Relaxed structures: amorphous Y0.8Hf0.2O0.97N0.42 on 4H-SiC

The learned potential PET-MAD made the insulator by melting and quenching. DFT then relaxed each cell, the stacks only partly.

A periodic stack with two interfaces, and hydrogen caps where the channel is cut (C120H24Hf8N20O46Si120Y32), relaxed in r2SCAN:
370
Lattice="9.2284 5.328 0 -9.2284 5.328 0 0 0 47.5399" pbc="T T T"
Si 1.562 2.671 0.013
Si -1.523 2.677 0.066
Si -3.072 5.313 0.069
Si 6.108 5.305 0.086
Si -1.565 7.984 0.39
C 3.068 7.117 0.508
C 1.516 9.779 0.531
C 0.016 1.783 0.629
C -4.616 4.409 0.566
C 7.685 4.442 0.641
C 1.522 4.457 0.608
C -6.133 7.084 0.591
C 0 7.095 0.578
C 6.167 7.089 0.635
C 4.586 4.42 0.662
C -1.53 4.452 0.659
C -3.078 7.08 0.715
Si 3.081 7.115 2.448
Si 0.009 1.772 2.504
Si -7.686 4.448 2.455
Si -4.621 4.424 2.467
Si -1.533 4.438 2.527
Si 1.533 4.441 2.499
Si 4.599 4.436 2.522
Si -6.15 7.096 2.484
Si 0.009 7.097 2.539
Si 6.145 7.107 2.506
Si 7.694 4.447 2.556
Si -3.085 7.097 2.584
C -1.538 0.888 3.142
C 1.538 0.888 3.142
C -6.152 3.552 3.142
C -3.076 3.552 3.142
C 0 3.552 3.142
C 3.076 3.552 3.142
C 6.152 3.552 3.142
C -4.614 6.216 3.142
C -1.538 6.216 3.142
C 1.538 6.216 3.142
C 4.614 6.216 3.142
C 0 8.88 3.142
Si -1.538 0.888 5.036
Si 1.538 0.888 5.036
Si -6.152 3.552 5.036
Si -3.076 3.552 5.036
Si 0 3.552 5.036
Si 3.076 3.552 5.036
Si 6.152 3.552 5.036
Si -4.614 6.216 5.036
Si -1.538 6.216 5.036
Si 1.538 6.216 5.036
Si 4.614 6.216 5.036
Si 0 8.88 5.036
C -3.076 1.776 5.666
C 0 1.776 5.666
C 3.076 1.776 5.666
C -7.69 4.44 5.666
C -4.614 4.44 5.666
C -1.538 4.44 5.666
C 1.538 4.44 5.666
C 4.614 4.44 5.666
C 7.69 4.44 5.666
C -3.076 7.104 5.666
C 0 7.104 5.666
C 3.076 7.104 5.666
Si -3.076 1.776 7.554
Si 0 1.776 7.554
Si 3.076 1.776 7.554
Si -7.69 4.44 7.554
Si -4.614 4.44 7.554
Si -1.538 4.44 7.554
Si 1.538 4.44 7.554
Si 4.614 4.44 7.554
Si 7.69 4.44 7.554
Si -3.076 7.104 7.554
Si 0 7.104 7.554
Si 3.076 7.104 7.554
C 0 0 8.178
C -4.614 2.664 8.178
C -1.538 2.664 8.178
C 1.538 2.664 8.178
C 4.614 2.664 8.178
C -6.152 5.328 8.178
C -3.076 5.328 8.178
C 0 5.328 8.178
C 3.076 5.328 8.178
C 6.152 5.328 8.178
C -1.538 7.992 8.178
C 1.538 7.992 8.178
Si 0 0 10.071
Si -4.614 2.664 10.071
Si -1.538 2.664 10.071
Si 1.538 2.664 10.071
Si 4.614 2.664 10.071
Si -6.152 5.328 10.071
Si -3.076 5.328 10.071
Si 0 5.328 10.071
Si 3.076 5.328 10.071
Si 6.152 5.328 10.071
Si -1.538 7.992 10.071
Si 1.538 7.992 10.071
C -3.076 1.776 10.702
C 0 1.776 10.702
C 3.076 1.776 10.702
C -7.69 4.44 10.702
C -4.614 4.44 10.702
C -1.538 4.44 10.702
C 1.538 4.44 10.702
C 4.614 4.44 10.702
C 7.69 4.44 10.702
C -3.076 7.104 10.702
C 0 7.104 10.702
C 3.076 7.104 10.702
H -3.076 1.776 11.772
H 0 1.776 11.772
H 3.076 1.776 11.772
H -7.69 4.44 11.772
H -4.614 4.44 11.772
H -1.538 4.44 11.772
H 1.538 4.44 11.772
H 4.614 4.44 11.772
H 7.69 4.44 11.772
H -3.076 7.104 11.772
H 0 7.104 11.772
H 3.076 7.104 11.772
H -3.076 1.776 15.632
H 0 1.776 15.632
H 3.076 1.776 15.632
H -7.69 4.44 15.632
H -4.614 4.44 15.632
H -1.538 4.44 15.632
H 1.538 4.44 15.632
H 4.614 4.44 15.632
H 7.69 4.44 15.632
H -3.076 7.104 15.632
H 0 7.104 15.632
H 3.076 7.104 15.632
C -3.076 1.776 16.702
C 0 1.776 16.702
C 3.076 1.776 16.702
C -7.69 4.44 16.702
C -4.614 4.44 16.702
C -1.538 4.44 16.702
C 1.538 4.44 16.702
C 4.614 4.44 16.702
C 7.69 4.44 16.702
C -3.076 7.104 16.702
C 0 7.104 16.702
C 3.076 7.104 16.702
Si 0 0 17.333
Si -4.614 2.664 17.333
Si -1.538 2.664 17.333
Si 1.538 2.664 17.333
Si 4.614 2.664 17.333
Si -6.152 5.328 17.333
Si -3.076 5.328 17.333
Si 0 5.328 17.333
Si 3.076 5.328 17.333
Si 6.152 5.328 17.333
Si -1.538 7.992 17.333
Si 1.538 7.992 17.333
C 0 0 19.227
C -4.614 2.664 19.227
C -1.538 2.664 19.227
C 1.538 2.664 19.227
C 4.614 2.664 19.227
C -6.152 5.328 19.227
C -3.076 5.328 19.227
C 0 5.328 19.227
C 3.076 5.328 19.227
C 6.152 5.328 19.227
C -1.538 7.992 19.227
C 1.538 7.992 19.227
Si -3.076 1.776 19.85
Si 0 1.776 19.85
Si 3.076 1.776 19.85
Si -7.69 4.44 19.85
Si -4.614 4.44 19.85
Si -1.538 4.44 19.85
Si 1.538 4.44 19.85
Si 4.614 4.44 19.85
Si 7.69 4.44 19.85
Si -3.076 7.104 19.85
Si 0 7.104 19.85
Si 3.076 7.104 19.85
C -3.076 1.776 21.738
C 0 1.776 21.738
C 3.076 1.776 21.738
C -7.69 4.44 21.738
C -4.614 4.44 21.738
C -1.538 4.44 21.738
C 1.538 4.44 21.738
C 4.614 4.44 21.738
C 7.69 4.44 21.738
C -3.076 7.104 21.738
C 0 7.104 21.738
C 3.076 7.104 21.738
Si -1.538 0.888 22.369
Si 1.538 0.888 22.369
Si -6.152 3.552 22.369
Si -3.076 3.552 22.369
Si 0 3.552 22.369
Si 3.076 3.552 22.369
Si 6.152 3.552 22.369
Si -4.614 6.216 22.369
Si -1.538 6.216 22.369
Si 1.538 6.216 22.369
Si 4.614 6.216 22.369
Si 0 8.88 22.369
C -1.538 0.888 24.262
C 1.538 0.888 24.262
C -6.152 3.552 24.262
C -3.076 3.552 24.262
C 0 3.552 24.262
C 3.076 3.552 24.262
C 6.152 3.552 24.262
C -4.614 6.216 24.262
C -1.538 6.216 24.262
C 1.538 6.216 24.262
C 4.614 6.216 24.262
C 0 8.88 24.262
Si 0.005 7.114 24.843
Si -3.067 1.772 24.946
Si -0.007 1.764 24.912
Si -7.682 4.443 24.89
Si -4.624 4.439 24.911
Si -1.546 4.433 24.856
Si 1.549 4.441 24.864
Si 4.615 4.439 24.93
Si 7.679 4.447 24.896
Si -6.15 7.097 24.902
Si -3.09 7.112 24.907
Si 3.095 7.103 24.901
C -0.009 1.761 26.796
C -4.628 4.439 26.801
C -1.546 4.445 26.766
C 4.603 4.428 26.833
C 7.674 4.445 26.771
C 1.555 4.453 26.817
C -6.156 7.098 26.767
C -3.09 7.114 26.803
C 0.026 7.126 26.758
C 3.118 7.098 26.782
C 1.552 9.759 26.756
C -3.049 1.78 26.864
Si -0.006 5.343 27.042
Si -1.538 8.008 27.349
Si 1.533 2.629 27.369
Si -3.099 5.332 27.374
Si 1.61 8 27.373
Si 0.014 10.614 27.39
Si 4.562 2.648 27.528
Si -4.588 2.672 27.477
Si -6.173 5.338 27.457
Si 6.134 5.311 27.493
Si 3.114 5.359 27.482
Si -1.496 2.694 27.561
O 1.543 2.697 28.973
O -3.075 5.297 29
O -1.42 7.962 28.975
O 1.692 7.959 28.984
O -0.002 10.441 29.01
O -4.592 2.706 29.121
O 6.099 5.237 29.147
O -6.278 5.421 29.078
O 3.162 5.413 29.136
N -4.754 7.909 29.25
N -1.407 2.885 29.25
Y -2.911 7.077 30.184
Y -1.416 0.864 30.286
Hf 2.589 1.584 30.449
Y 0.195 8.606 30.399
Y -3.145 3.71 30.554
Y 0.504 3.948 30.55
Hf 4.313 4.296 30.561
Y 3.115 7.328 30.637
O 0.192 6.218 30.852
O 0.637 1.532 31.223
N 2.645 3.52 31.305
O -2.498 5.536 31.785
O -1.099 9.799 31.758
O -3.689 8.363 31.898
O 1.669 8.415 31.942
O -2.238 2.098 31.999
O -4.849 3.282 31.963
N 4.166 5.731 32.135
O -5.709 6.109 32.059
N 0.303 3.984 32.901
Y -0.399 6.085 32.911
Y -0.275 1.869 33.173
Y -3.816 6.363 33.212
Y 6.858 4.052 33.329
Y -6.535 4.431 33.264
Y 2.522 4.492 33.272
Y 5.259 7.221 33.34
O -8.047 5.918 34.231
N -1.98 7.356 34.259
O -4.409 4.711 34.418
O 1.347 6.141 34.381
O 7.01 6.03 34.493
N 2.479 8.911 35.552
N 4.216 6.029 35.675
Hf 2.424 6.946 35.796
Y -8.116 5.233 36.194
Y -1.675 6.551 36.333
Hf 6.212 6.242 36.379
Y -4.744 4.498 36.48
N -3.226 2.836 37.007
O -6.417 6.05 37.133
O -0.828 1.083 37.236
O -3.49 6.233 37.299
O -0.503 5.081 37.744
O 2.006 6.488 37.745
N 5.979 4.708 37.853
N -0.998 7.861 38.139
Y -1.458 3.152 38.181
Y 3.832 5.081 38.184
Y 8.187 4.8 38.705
O 3.542 2.986 38.841
Hf 0.325 6.56 38.8
Y -3.483 7.886 38.791
O -8.078 4.885 39.05
Hf -6.787 6.469 39.069
O -1.949 3.545 40.242
O 4.183 5.939 40.156
O 1.364 2.236 40.426
O -5.676 5.589 40.423
O 7.913 5.634 40.623
O 1.07 7.019 40.639
O 5.456 3.195 40.878
Y 1.731 9.466 41.222
Y -0.659 2.292 41.52
Y 3.376 2.858 41.541
Y 6.035 5.245 41.531
Hf 2.836 6.414 41.491
Y -3.826 3.839 41.595
N 3.355 8.197 42.172
O -2.803 2.003 42.516
N 3.135 4.867 42.772
N 0.931 9.917 43.16
N -3.479 5.125 43.273
O 3.416 2.045 43.523
N -0.009 3.066 43.495
O 6.666 4.601 43.53
Y 1.322 1.13 44.424
Y -1.767 4.42 44.523
Y 1.478 4.399 44.498
Y 3.101 8.547 44.517
Y -0.538 9.086 44.472
Y 4.678 4.226 44.605
Hf -4.546 6.206 44.703
Y 6.789 6.695 44.684
N -6.106 5.269 45.644
N 4.841 7.823 45.619
N 8.965 5.459 45.728
O -0.074 5.347 45.81
O 1.3 8.03 45.766
O 1.616 2.744 45.925
O 3.088 5.175 45.867
N -4.277 7.863 45.863
O -1.519 2.813 45.99
O 6.061 5.185 46.016
O -3.005 5.451 45.987
Si 4.679 7.948 47.322
Si -0.036 0.043 47.417
Si -6.142 5.309 47.396
Si 1.507 8.014 47.421
Si -0.024 5.311 47.482
Si 3.074 5.314 47.507
Si -4.575 7.974 47.52
